Relaxed point defects in SrY2Se4 (Pnma)

Each is one defect in a periodic cell, named by the atoms that it adds and removes. Nearby atoms may have rearranged, and its site needn't be the most stable one. Unless it was free, the lattice is the bulk crystal's, which may come from another functional.

One Se vacancy (Se47Sr12Y24, charge +2), relaxed in r2SCAN+rVV10:
83
Lattice="0 -12.381 0 -12.5242 0 0 0 0 -14.9015" pbc="T T T"
Se -10.91 -9.272 -14.483
Se -10.899 -5.159 -14.46
Se -10.909 -1.045 -14.482
Se -7.3 -9.409 -13.657
Se -7.369 -5.157 -13.723
Se -7.298 -0.906 -13.66
Y -5.225 -11.349 -13.546
Y -1.054 -9.272 -13.415
Y -1.04 -5.157 -13.417
Y -1.053 -1.041 -13.416
Y -5.44 -7.224 -13.249
Y -5.44 -3.091 -13.245
Sr -9.673 -11.35 -12.596
Sr -9.498 -7.223 -12.48
Sr -9.497 -3.094 -12.482
Se -3.689 -5.159 -12.288
Se -3.714 -9.328 -12.234
Se -3.712 -0.987 -12.234
Se -0.281 -11.346 -11.679
Se -0.307 -7.226 -11.676
Se -0.306 -3.085 -11.675
Se -6.59 -7.266 -10.664
Se -6.591 -3.05 -10.66
Se -9.871 -9.323 -10.099
Se -9.908 -5.157 -10.06
Se -9.872 -0.995 -10.1
Sr -2.996 -11.349 -9.879
Sr -3.207 -7.218 -9.887
Sr -3.206 -3.099 -9.888
Y -11.636 -11.349 -9.071
Y -11.672 -7.213 -9.105
Y -11.674 -3.104 -9.104
Y -7.26 -5.16 -8.956
Y -7.387 -9.095 -8.756
Y -7.388 -1.216 -8.759
Se -1.064 -9.28 -8.615
Se -1.084 -5.159 -8.635
Se -1.065 -1.034 -8.614
Se -4.682 -9.323 -7.98
Se -4.684 -0.995 -7.98
Se -4.608 -5.157 -7.895
Se -7.92 -11.347 -7.14
Se -7.921 -7.153 -6.962
Se -7.918 -3.16 -6.965
Se -11.376 -11.348 -6.26
Se -11.389 -7.225 -6.286
Se -11.388 -3.091 -6.286
Y -5.255 -11.349 -6.009
Y -5.196 -7.215 -5.97
Y -5.193 -3.101 -5.968
Y -0.797 -9.289 -5.811
Y -0.802 -5.157 -5.832
Y -0.795 -1.026 -5.811
Se -2.602 -11.348 -4.922
Sr -9.323 -9.282 -4.936
Se -2.578 -7.225 -4.889
Sr -9.354 -5.156 -4.916
Se -2.576 -3.09 -4.889
Sr -9.322 -1.032 -4.934
Se -6.014 -9.281 -4.269
Se -6.014 -1.034 -4.269
Se -5.938 -5.159 -4.232
Se -12.239 -9.281 -3.209
Se -12.242 -5.159 -3.222
Se -12.239 -1.039 -3.21
Se -8.883 -11.347 -2.548
Sr -3.005 -9.272 -2.491
Se -8.867 -7.218 -2.544
Sr -3.027 -5.156 -2.451
Se -8.867 -3.099 -2.543
Sr -3.005 -1.04 -2.492
Y -7.104 -9.273 -1.636
Y -7.066 -5.159 -1.633
Y -7.106 -1.044 -1.638
Y -11.549 -11.35 -1.477
Y -11.533 -7.207 -1.461
Y -11.533 -3.11 -1.461
Se -5.133 -11.35 -1.355
Se -5.156 -7.245 -1.156
Se -5.158 -3.072 -1.155
Se -1.712 -11.347 -0.395
Se -1.674 -7.223 -0.415
Se -1.675 -3.09 -0.415

One Sr vacancy (Se48Sr11Y24, charge -2), relaxed in r2SCAN+rVV10:
83
Lattice="0 -12.381 0 -12.5242 0 0 0 0 -14.9015" pbc="T T T"
Se -10.913 -9.264 -14.485
Se -10.885 -5.157 -14.454
Se -10.911 -1.052 -14.485
Se -7.397 -9.244 -13.765
Se -7.397 -1.063 -13.764
Se -7.406 -5.155 -13.738
Y -1.024 -9.293 -13.444
Y -1.029 -5.156 -13.44
Y -1.021 -1.016 -13.443
Y -5.48 -7.228 -13.282
Y -5.48 -3.078 -13.283
Y -5.596 -11.344 -13.223
Se -3.706 -9.277 -12.372
Sr -9.527 -7.356 -12.428
Sr -9.523 -2.958 -12.427
Se -3.704 -1.035 -12.372
Se -3.685 -5.155 -12.329
Se -0.5 -11.344 -11.652
Se -0.337 -7.222 -11.682
Se -0.338 -3.088 -11.684
Se -6.572 -7.219 -10.658
Se -6.573 -3.093 -10.659
Se -6.435 -11.347 -10.57
Se -9.959 -5.156 -10.046
Sr -3.252 -11.348 -9.944
Se -9.945 -9.242 -9.921
Sr -3.25 -7.234 -9.933
Sr -3.249 -3.078 -9.934
Se -9.942 -1.072 -9.921
Y -11.682 -11.349 -9.212
Y -11.725 -7.227 -9.09
Y -11.724 -3.084 -9.091
Y -7.302 -9.292 -8.924
Y -7.319 -5.155 -8.926
Y -7.301 -1.02 -8.923
Se -1.135 -9.28 -8.61
Se -1.148 -5.154 -8.603
Se -1.136 -1.032 -8.608
Se -4.615 -9.27 -7.868
Se -4.635 -5.156 -7.9
Se -4.615 -1.044 -7.869
Se -7.878 -11.346 -6.984
Se -7.885 -7.211 -6.992
Se -7.886 -3.1 -6.991
Se -11.394 -11.347 -6.344
Se -11.395 -7.209 -6.279
Se -11.397 -3.105 -6.279
Y -5.214 -11.348 -5.982
Y -5.223 -7.218 -5.983
Y -5.223 -3.094 -5.984
Y -0.786 -9.293 -5.815
Y -0.803 -5.157 -5.797
Y -0.787 -1.02 -5.814
Sr -9.288 -9.287 -5.007
Sr -9.276 -5.156 -4.992
Sr -9.288 -1.024 -5.007
Se -2.568 -11.346 -4.864
Se -2.573 -7.225 -4.867
Se -2.573 -3.087 -4.867
Se -5.924 -9.284 -4.226
Se -5.934 -5.155 -4.23
Se -5.925 -1.03 -4.226
Se -12.19 -9.303 -3.226
Se -12.211 -5.158 -3.212
Se -12.191 -1.014 -3.227
Se -8.825 -11.347 -2.611
Se -8.84 -7.221 -2.598
Se -8.841 -3.092 -2.598
Sr -3.009 -9.284 -2.451
Sr -3.012 -5.155 -2.461
Sr -3.008 -1.025 -2.451
Y -7.062 -9.288 -1.626
Y -7.075 -5.158 -1.638
Y -7.062 -1.028 -1.625
Y -11.493 -7.237 -1.451
Y -11.493 -3.077 -1.451
Y -11.443 -11.349 -1.408
Se -5.129 -7.206 -1.192
Se -5.129 -3.109 -1.192
Se -5.129 -11.348 -1.144
Se -1.625 -11.345 -0.468
Se -1.653 -7.208 -0.452
Se -1.652 -3.103 -0.45

One Y vacancy (Se48Sr12Y23, charge -3), relaxed in r2SCAN+rVV10:
83
Lattice="0 -12.381 0 -12.5242 0 0 0 0 -14.9015" pbc="T T T"
Se -10.887 -9.29 -14.469
Se -10.88 -5.16 -14.469
Se -10.886 -1.03 -14.468
Se -7.401 -9.276 -13.736
Se -7.378 -5.157 -13.748
Se -7.402 -1.037 -13.735
Y -1.037 -5.157 -13.455
Y -1.022 -9.337 -13.397
Y -1.022 -0.979 -13.399
Y -5.498 -11.348 -13.208
Y -5.453 -7.235 -13.242
Y -5.455 -3.078 -13.242
Sr -9.498 -7.222 -12.408
Sr -9.498 -3.098 -12.408
Se -3.689 -9.297 -12.323
Se -3.678 -5.157 -12.35
Se -3.688 -1.02 -12.322
Sr -9.693 -11.352 -12.221
Se -0.327 -11.348 -11.675
Se -0.328 -7.204 -11.72
Se -0.325 -3.109 -11.72
Se -6.613 -11.349 -10.659
Se -6.513 -7.201 -10.646
Se -6.515 -3.118 -10.646
Se -9.906 -9.183 -10.088
Se -9.905 -1.137 -10.086
Se -9.953 -5.158 -10.024
Sr -2.973 -11.35 -9.863
Sr -3.222 -7.223 -9.877
Sr -3.222 -3.096 -9.878
Y -11.728 -7.318 -9.11
Y -11.729 -3 -9.107
Y -7.381 -9.283 -8.946
Y -7.326 -5.16 -8.917
Y -7.38 -1.035 -8.946
Se -1.202 -9.169 -8.597
Se -1.098 -5.159 -8.644
Se -1.204 -1.149 -8.599
Se -4.68 -9.295 -7.904
Se -4.631 -5.159 -7.872
Se -4.68 -1.024 -7.906
Se -7.911 -11.349 -7.006
Se -7.888 -7.215 -6.984
Se -7.888 -3.103 -6.985
Se -11.38 -11.349 -6.255
Se -11.385 -7.21 -6.278
Se -11.382 -3.109 -6.276
Y -5.247 -11.351 -6.026
Y -5.208 -7.246 -5.993
Y -5.208 -3.072 -5.993
Y -0.748 -9.349 -5.892
Y -0.811 -5.157 -5.851
Y -0.746 -0.967 -5.895
Sr -9.34 -9.318 -5.019
Sr -9.292 -5.159 -4.997
Sr -9.34 -0.996 -5.019
Se -2.595 -11.349 -4.895
Se -2.561 -7.23 -4.868
Se -2.562 -3.086 -4.867
Se -5.933 -9.297 -4.223
Se -5.925 -5.158 -4.237
Se -5.934 -1.022 -4.222
Se -12.234 -9.268 -3.196
Se -12.202 -5.159 -3.225
Se -12.237 -1.055 -3.197
Se -8.836 -11.349 -2.574
Se -8.838 -7.23 -2.579
Se -8.839 -3.089 -2.58
Sr -2.988 -9.285 -2.489
Sr -2.995 -5.157 -2.479
Sr -2.989 -1.028 -2.488
Y -7.056 -5.161 -1.659
Y -7.055 -9.293 -1.636
Y -7.055 -1.029 -1.635
Y -11.497 -11.352 -1.474
Y -11.503 -7.227 -1.459
Y -11.503 -3.09 -1.458
Se -5.131 -7.222 -1.163
Se -5.13 -3.099 -1.163
Se -5.132 -11.35 -1.135
Se -1.645 -11.347 -0.478
Se -1.646 -7.229 -0.451
Se -1.646 -3.086 -0.451

One Y vacancy (Se48Sr12Y23, charge -2, atomic moments summing to 0.6 μB), relaxed in r2SCAN+rVV10:
83
Lattice="0 -12.381 0 -12.5242 0 0 0 0 -14.9015" pbc="T T T"
Se -10.886 -9.286 -14.464
Se -10.883 -5.159 -14.48
Se -10.884 -1.031 -14.466
Se -7.403 -9.276 -13.733
Se -7.383 -5.157 -13.744
Se -7.402 -1.036 -13.733
Y -1.037 -5.155 -13.457
Y -1.025 -9.338 -13.399
Y -1.022 -0.978 -13.395
Y -5.456 -7.234 -13.253
Y -5.498 -11.347 -13.211
Y -5.458 -3.081 -13.249
Sr -9.501 -7.22 -12.413
Se -3.677 -5.159 -12.357
Sr -9.498 -3.096 -12.412
Se -3.689 -9.293 -12.322
Se -3.689 -1.023 -12.323
Sr -9.678 -11.351 -12.223
Se -0.323 -11.344 -11.657
Se -0.327 -7.205 -11.717
Se -0.328 -3.108 -11.717
Se -6.613 -11.346 -10.655
Se -6.517 -7.199 -10.65
Se -6.513 -3.121 -10.648
Se -9.912 -9.185 -10.077
Se -9.91 -1.13 -10.085
Se -9.946 -5.16 -10.022
Sr -3.005 -11.355 -9.888
Sr -3.229 -7.218 -9.896
Sr -3.226 -3.098 -9.896
Y -11.715 -7.296 -9.115
Y -11.71 -3.015 -9.114
Y -7.377 -9.273 -8.952
Y -7.383 -1.043 -8.956
Y -7.316 -5.158 -8.917
Se -1.199 -9.194 -8.601
Se -1.1 -5.155 -8.635
Se -1.183 -1.124 -8.599
Se -4.658 -9.298 -7.908
Se -4.622 -5.161 -7.877
Se -4.667 -1.023 -7.911
Se -7.933 -11.344 -7.013
Se -7.889 -7.214 -6.991
Se -7.891 -3.103 -6.992
Se -11.388 -7.221 -6.281
Se -11.387 -3.103 -6.279
Se -11.403 -11.357 -6.164
Y -5.245 -11.354 -6.02
Y -5.215 -7.237 -5.992
Y -5.215 -3.079 -5.999
Y -0.8 -9.301 -5.883
Y -0.802 -1.02 -5.887
Y -0.808 -5.157 -5.841
Sr -9.299 -9.293 -5.007
Sr -9.29 -5.16 -4.997
Sr -9.296 -1.027 -5.007
Se -2.592 -11.351 -4.896
Se -2.573 -7.223 -4.863
Se -2.576 -3.099 -4.86
Se -5.931 -9.297 -4.228
Se -5.929 -5.157 -4.238
Se -5.931 -1.025 -4.227
Se -12.223 -9.293 -3.218
Se -12.2 -5.158 -3.22
Se -12.222 -1.026 -3.221
Se -8.839 -11.351 -2.582
Se -8.837 -7.228 -2.582
Se -8.837 -3.093 -2.582
Sr -2.998 -9.29 -2.478
Sr -2.998 -5.157 -2.464
Sr -2.999 -1.027 -2.478
Y -7.054 -5.161 -1.652
Y -7.057 -9.294 -1.634
Y -7.058 -1.028 -1.632
Y -11.488 -11.35 -1.452
Y -11.496 -7.232 -1.467
Y -11.495 -3.086 -1.464
Se -5.129 -7.225 -1.169
Se -5.129 -3.097 -1.167
Se -5.133 -11.352 -1.138
Se -1.641 -11.348 -0.478
Se -1.637 -7.237 -0.455
Se -1.637 -3.076 -0.458

One interstitial Se atom (Se49Sr12Y24, charge -2), relaxed in r2SCAN+rVV10:
85
Lattice="0 -12.381 0 -12.5242 0 0 0 0 -14.9015" pbc="T T T"
Se -10.871 -9.287 -14.44
Se -10.986 -5.293 -14.341
Se -10.984 -0.9 -14.34
Se -7.308 -9.285 -13.728
Se -7.303 -5.527 -13.651
Se -7.304 -0.661 -13.654
Y -1.119 -5.135 -13.452
Y -1.117 -1.056 -13.453
Y -1.002 -9.287 -13.406
Y -5.851 -3.093 -13.376
Y -5.291 -11.291 -13.322
Y -5.29 -7.281 -13.324
Sr -9.458 -11.309 -12.422
Sr -9.455 -7.269 -12.422
Se -3.751 -5.085 -12.353
Se -3.749 -1.105 -12.353
Sr -9.678 -3.098 -12.326
Se -3.595 -9.285 -12.215
Se -0.383 -11.373 -11.654
Se -0.382 -7.198 -11.655
Se -0.373 -3.094 -11.654
Se -6.688 -3.095 -10.709
Se -6.494 -11.325 -10.646
Se -6.491 -7.248 -10.645
Se -9.945 -9.287 -9.989
Se -9.974 -5.181 -9.974
Sr -3.293 -3.097 -9.971
Se -9.974 -1.013 -9.973
Sr -3.264 -11.384 -9.899
Sr -3.266 -7.191 -9.898
Y -11.765 -11.346 -9.099
Y -11.766 -7.229 -9.1
Y -11.778 -3.096 -9.066
Y -7.282 -5.182 -8.95
Y -7.245 -9.286 -8.937
Y -7.282 -1.01 -8.948
Se -1.153 -9.286 -8.592
Se -1.153 -5.157 -8.555
Se -1.153 -1.035 -8.556
Se -4.589 -9.288 -7.862
Se -4.634 -5.141 -7.896
Se -4.634 -1.052 -7.896
Se -7.881 -3.096 -7.084
Se -7.875 -11.327 -7.033
Se -7.877 -7.245 -7.034
Se -11.4 -11.324 -6.293
Se -11.401 -7.25 -6.292
Se -11.387 -3.097 -6.295
Y -5.217 -11.36 -5.977
Y -5.217 -7.216 -5.977
Y -5.256 -3.097 -5.961
Y -0.813 -9.287 -5.787
Y -0.76 -5.153 -5.732
Y -0.761 -1.039 -5.732
Sr -9.264 -5.221 -5.135
Sr -9.268 -0.969 -5.132
Sr -9.269 -9.286 -4.976
Se -2.565 -11.359 -4.859
Se -2.566 -7.215 -4.859
Se -2.573 -3.095 -4.873
Se -5.968 -9.287 -4.256
Se -5.904 -5.183 -4.231
Se -5.902 -1.009 -4.228
Se -12.23 -9.288 -3.196
Se -12.147 -5.117 -3.167
Se -8.77 -3.096 -3.199
Se -12.145 -1.079 -3.167
Se -8.866 -11.354 -2.588
Se -8.866 -7.22 -2.587
Sr -3.062 -9.286 -2.455
Sr -3.019 -5.144 -2.433
Sr -3.022 -1.045 -2.433
Y -7.077 -9.288 -1.63
Y -7.178 -5.058 -1.627
Y -7.177 -1.137 -1.627
Y -11.508 -11.363 -1.449
Y -11.508 -7.211 -1.448
Y -11.067 -3.097 -1.386
Se -5.151 -11.359 -1.239
Se -5.15 -7.216 -1.24
Se -5.051 -3.099 -1.181
Se -1.459 -3.095 -0.507
Se -1.681 -11.322 -0.423
Se -1.681 -7.251 -0.421
Se -8.501 -3.097 -0.151

One interstitial Se atom (Se49Sr12Y24, charge -1, atomic moments summing to 0.7 μB), relaxed in r2SCAN+rVV10:
85
Lattice="0 -12.381 0 -12.5242 0 0 0 0 -14.9015" pbc="T T T"
Se -10.888 -9.286 -14.44
Se -10.978 -5.275 -14.371
Se -10.99 -0.911 -14.356
Se -7.364 -9.286 -13.727
Se -7.311 -5.284 -13.622
Se -7.307 -0.908 -13.617
Y -1.032 -9.285 -13.417
Y -1.075 -5.157 -13.428
Y -1.083 -1.033 -13.424
Y -5.393 -11.319 -13.271
Y -5.395 -7.248 -13.274
Y -5.489 -3.095 -13.254
Sr -9.475 -11.337 -12.429
Sr -9.476 -7.239 -12.431
Sr -9.541 -3.098 -12.411
Se -3.651 -9.286 -12.263
Se -3.695 -5.143 -12.288
Se -3.698 -1.049 -12.285
Se -0.373 -11.345 -11.65
Se -0.362 -7.223 -11.655
Se -0.337 -3.095 -11.666
Se -6.575 -3.097 -10.656
Se -6.535 -11.337 -10.648
Se -6.529 -7.241 -10.646
Se -9.94 -9.289 -10.012
Se -9.946 -5.167 -10.007
Se -9.946 -1.028 -10.006
Sr -3.245 -11.356 -9.888
Sr -3.245 -7.22 -9.889
Sr -3.246 -3.098 -9.888
Y -11.738 -11.349 -9.103
Y -11.737 -7.227 -9.102
Y -11.739 -3.097 -9.086
Y -7.267 -9.29 -8.928
Y -7.272 -5.17 -8.932
Y -7.274 -1.025 -8.928
Se -1.134 -9.286 -8.593
Se -1.131 -5.162 -8.585
Se -1.132 -1.032 -8.585
Se -4.603 -9.288 -7.872
Se -4.619 -5.16 -7.878
Se -4.62 -1.038 -7.879
Se -7.876 -11.33 -7.023
Se -7.876 -7.249 -7.026
Se -7.886 -3.099 -7.049
Se -11.41 -11.327 -6.292
Se -11.413 -7.251 -6.291
Se -11.398 -3.099 -6.292
Y -5.212 -11.351 -5.974
Y -5.213 -7.226 -5.971
Y -5.241 -3.1 -5.959
Y -0.824 -9.289 -5.788
Y -0.79 -5.155 -5.77
Y -0.79 -1.039 -5.773
Sr -9.293 -5.253 -5.15
Sr -9.302 -0.947 -5.138
Sr -9.281 -9.288 -4.972
Se -2.569 -11.355 -4.854
Se -2.57 -7.221 -4.854
Se -2.574 -3.096 -4.866
Se -5.959 -9.289 -4.234
Se -5.887 -5.187 -4.224
Se -5.882 -1.009 -4.225
Se -12.222 -9.29 -3.203
Se -12.198 -5.147 -3.186
Se -8.752 -3.109 -3.21
Se -12.19 -1.048 -3.188
Se -8.863 -11.366 -2.584
Se -8.864 -7.208 -2.584
Sr -3.056 -9.284 -2.444
Sr -3.024 -5.154 -2.439
Sr -3.017 -1.035 -2.438
Y -7.109 -1.093 -1.651
Y -7.09 -9.283 -1.636
Y -7.129 -5.082 -1.642
Y -11.511 -7.226 -1.45
Y -11.51 -11.349 -1.445
Y -11.337 -3.095 -1.435
Se -5.161 -11.35 -1.178
Se -5.166 -7.217 -1.18
Se -5.077 -3.098 -1.158
Se -8.696 -3.056 -0.531
Se -1.56 -3.095 -0.452
Se -1.675 -11.332 -0.427
Se -1.675 -7.239 -0.426

One interstitial Sr atom (Se48Sr13Y24, charge +2), relaxed in r2SCAN+rVV10:
85
Lattice="0 -12.381 0 -12.5242 0 0 0 0 -14.9015" pbc="T T T"
Se -10.944 -5.084 -14.467
Se -10.943 -1.11 -14.467
Se -10.835 -9.287 -14.445
Se -7.317 -5.252 -13.769
Se -7.319 -0.939 -13.768
Se -7.359 -9.286 -13.747
Y -0.984 -9.286 -13.411
Y -1.065 -5.166 -13.388
Y -1.064 -1.025 -13.389
Y -5.399 -11.294 -13.241
Y -5.399 -7.279 -13.239
Y -5.378 -3.095 -13.24
Sr -9.489 -11.351 -12.407
Sr -9.488 -7.225 -12.406
Se -3.624 -9.287 -12.288
Se -3.686 -5.163 -12.281
Se -3.686 -1.028 -12.282
Sr -9.652 -3.097 -11.913
Se -0.269 -11.364 -11.684
Se -0.269 -7.205 -11.682
Se -0.314 -3.094 -11.633
Se -6.589 -11.36 -10.69
Se -6.589 -7.213 -10.689
Se -6.651 -3.096 -10.711
Se -9.95 -9.287 -10.03
Sr -3.239 -11.346 -9.892
Sr -3.238 -7.228 -9.891
Se -9.962 -5.188 -9.86
Sr -3.227 -3.096 -9.888
Se -9.961 -1.004 -9.86
Y -11.738 -11.316 -9.065
Y -11.738 -7.256 -9.065
Y -11.799 -3.096 -8.968
Y -7.304 -9.286 -8.946
Y -7.263 -5.168 -8.905
Y -7.262 -1.023 -8.904
Se -1.15 -9.286 -8.603
Se -1.145 -5.178 -8.611
Se -1.145 -1.012 -8.611
Se -4.626 -9.287 -7.932
Se -4.598 -5.169 -7.916
Se -4.598 -1.023 -7.917
Se -7.883 -11.335 -7.026
Se -7.884 -7.236 -7.025
Se -7.869 -3.096 -7.016
Se -11.407 -11.344 -6.274
Se -11.408 -7.23 -6.273
Se -11.44 -3.095 -6.213
Y -5.177 -3.095 -6.056
Y -5.212 -11.313 -6.021
Y -5.212 -7.261 -6.021
Y -0.802 -9.286 -5.797
Y -0.852 -5.185 -5.819
Y -0.853 -1.006 -5.819
Sr -9.295 -5.185 -5.092
Sr -9.295 -1.006 -5.094
Sr -9.27 -9.286 -5.025
Se -2.593 -11.327 -4.87
Se -2.592 -7.244 -4.87
Se -2.574 -3.095 -4.845
Se -5.88 -5.154 -4.311
Se -5.879 -1.037 -4.31
Se -5.942 -9.287 -4.243
Se -12.199 -9.288 -3.192
Se -12.266 -5.259 -3.228
Se -12.27 -0.937 -3.227
Se -8.9 -3.095 -2.808
Se -8.839 -11.349 -2.601
Se -8.838 -7.227 -2.599
Sr -2.94 -9.286 -2.455
Sr -2.996 -5.187 -2.476
Sr -2.996 -1.002 -2.476
Y -6.894 -5.346 -1.821
Y -6.897 -0.856 -1.822
Y -7.067 -9.29 -1.661
Y -11.804 -3.097 -1.649
Y -11.475 -11.325 -1.442
Y -11.475 -7.249 -1.442
Se -5.056 -11.292 -1.167
Se -5.053 -7.287 -1.165
Se -5.252 -3.099 -1.175
Se -1.609 -11.353 -0.402
Se -1.608 -7.218 -0.402
Se -1.774 -3.095 -0.402
Sr -8.813 -3.098 -0.025

One interstitial Y atom (Se48Sr12Y25, charge +3), relaxed in r2SCAN+rVV10:
85
Lattice="0 -12.381 0 -12.5242 0 0 0 0 -14.9015" pbc="T T T"
Y -3.661 -1.034 -14.858
Se -10.963 -9.311 -14.49
Se -10.961 -5.141 -14.489
Se -10.725 -1.033 -14.506
Se -7.488 -9.227 -13.769
Se -7.488 -5.216 -13.768
Se -7.287 -1.032 -13.714
Y -1.083 -9.254 -13.439
Y -1.083 -5.192 -13.442
Y -5.478 -7.221 -13.232
Y -0.65 -1.034 -13.227
Y -5.672 -11.151 -13.061
Y -5.672 -3.292 -13.062
Sr -9.539 -11.316 -12.416
Sr -9.617 -7.226 -12.45
Sr -9.543 -3.134 -12.415
Se -3.716 -9.289 -12.295
Se -3.714 -5.156 -12.296
Se -3.64 -1.031 -12.226
Se -0.302 -11.242 -11.651
Se -0.353 -7.221 -11.701
Se -0.297 -3.205 -11.651
Se -6.618 -7.223 -10.666
Se -6.635 -11.365 -10.572
Se -6.636 -3.082 -10.572
Se -9.976 -1.033 -10.066
Se -9.951 -9.271 -10.035
Se -9.952 -5.179 -10.036
Sr -3.275 -7.224 -9.868
Sr -3.242 -11.31 -9.795
Sr -3.244 -3.138 -9.796
Y -11.687 -11.326 -9.063
Y -11.733 -7.224 -9.094
Y -11.686 -3.121 -9.063
Y -7.334 -9.245 -8.878
Y -7.335 -5.201 -8.877
Y -7.386 -1.033 -8.834
Se -1.11 -1.034 -8.692
Se -1.13 -9.276 -8.624
Se -1.131 -5.169 -8.625
Se -4.663 -9.269 -7.874
Se -4.663 -5.178 -7.873
Se -4.678 -1.033 -7.898
Se -7.952 -11.333 -6.984
Se -7.904 -7.223 -6.953
Se -7.951 -3.113 -6.982
Se -11.395 -11.333 -6.273
Se -11.382 -7.224 -6.287
Se -11.395 -3.115 -6.272
Y -5.284 -11.345 -6.011
Y -5.283 -3.102 -6.01
Y -5.229 -7.225 -5.95
Y -0.744 -1.033 -5.932
Y -0.795 -9.252 -5.84
Y -0.794 -5.196 -5.84
Se -2.583 -11.312 -5.064
Se -2.582 -3.134 -5.058
Sr -9.304 -9.28 -5.001
Sr -9.302 -5.167 -5
Sr -9.312 -1.032 -5.003
Se -2.583 -7.223 -4.871
Se -5.914 -9.313 -4.19
Se -5.912 -5.134 -4.19
Se -5.934 -1.032 -4.198
Se -12.248 -1.036 -3.256
Se -12.285 -9.313 -3.199
Se -12.282 -5.137 -3.199
Sr -2.979 -1.026 -3.06
Se -8.844 -11.333 -2.596
Se -8.893 -7.225 -2.58
Se -8.847 -3.115 -2.594
Sr -3.022 -9.281 -2.516
Sr -3.02 -5.162 -2.515
Y -7.108 -9.23 -1.676
Y -7.109 -5.22 -1.675
Y -7.19 -1.035 -1.646
Y -11.474 -11.357 -1.514
Y -11.554 -7.223 -1.477
Y -11.478 -3.092 -1.51
Se -5.141 -11.37 -1.092
Se -5.158 -7.225 -1.147
Se -5.14 -3.08 -1.094
Se -1.638 -11.511 -0.4
Se -1.705 -7.225 -0.45
Se -1.643 -2.936 -0.399

One interstitial Y atom (Se48Sr12Y25, charge +2, atomic moments summing to 0.7 μB), relaxed in r2SCAN+rVV10:
85
Lattice="0 -12.381 0 -12.5242 0 0 0 0 -14.9015" pbc="T T T"
Y -3.67 -1.034 -14.868
Se -10.956 -9.305 -14.49
Se -10.955 -5.142 -14.491
Se -10.777 -1.034 -14.487
Se -7.491 -9.237 -13.741
Se -7.491 -5.212 -13.742
Se -7.301 -1.032 -13.714
Y -1.083 -9.266 -13.451
Y -1.082 -5.18 -13.451
Y -0.783 -1.032 -13.279
Y -5.483 -7.226 -13.241
Y -5.642 -11.174 -13.075
Y -5.648 -3.274 -13.073
Sr -9.611 -7.226 -12.453
Sr -9.555 -11.33 -12.423
Sr -9.558 -3.121 -12.425
Se -3.711 -9.281 -12.291
Se -3.712 -5.167 -12.293
Se -3.683 -1.032 -12.19
Se -0.299 -11.254 -11.664
Se -0.353 -7.222 -11.706
Se -0.302 -3.19 -11.664
Se -6.611 -7.223 -10.658
Se -6.644 -11.356 -10.573
Se -6.641 -3.091 -10.571
Se -9.969 -1.034 -10.051
Se -9.952 -9.267 -10.031
Se -9.952 -5.18 -10.032
Sr -3.275 -7.225 -9.875
Sr -3.244 -11.32 -9.815
Sr -3.242 -3.13 -9.817
Y -11.696 -11.328 -9.084
Y -11.74 -7.224 -9.102
Y -11.695 -3.12 -9.084
Y -7.336 -9.246 -8.876
Y -7.336 -5.2 -8.875
Y -7.375 -1.032 -8.839
Se -1.113 -1.033 -8.679
Se -1.136 -9.279 -8.623
Se -1.135 -5.168 -8.621
Se -4.659 -9.271 -7.877
Se -4.659 -5.176 -7.877
Se -4.672 -1.033 -7.901
Se -7.944 -11.335 -6.978
Se -7.944 -3.109 -6.976
Se -7.904 -7.222 -6.947
Se -11.392 -11.335 -6.288
Se -11.377 -7.224 -6.294
Se -11.391 -3.112 -6.287
Y -5.276 -11.342 -6.012
Y -5.276 -3.105 -6.013
Y -5.228 -7.223 -5.949
Y -0.739 -1.033 -5.923
Y -0.787 -9.252 -5.836
Y -0.787 -5.194 -5.834
Se -2.578 -11.311 -5.059
Se -2.577 -3.134 -5.055
Sr -9.302 -9.285 -4.977
Sr -9.298 -5.161 -4.977
Sr -9.308 -1.032 -4.979
Se -2.578 -7.223 -4.871
Se -5.915 -9.31 -4.195
Se -5.914 -5.135 -4.195
Se -5.907 -1.033 -4.208
Se -12.249 -1.033 -3.257
Se -12.268 -9.311 -3.208
Se -12.266 -5.14 -3.205
Sr -2.976 -1.028 -3.044
Se -8.848 -11.347 -2.589
Se -8.882 -7.225 -2.574
Se -8.847 -3.099 -2.592
Sr -3.027 -9.276 -2.501
Sr -3.026 -5.164 -2.499
Y -7.101 -9.256 -1.654
Y -7.102 -5.196 -1.653
Y -7.108 -1.035 -1.638
Y -11.478 -11.363 -1.5
Y -11.545 -7.225 -1.48
Y -11.479 -3.084 -1.501
Se -5.142 -11.324 -1.086
Se -5.157 -7.225 -1.149
Se -5.144 -3.126 -1.084
Se -1.696 -7.224 -0.454
Se -1.649 -11.466 -0.431
Se -1.65 -2.981 -0.435
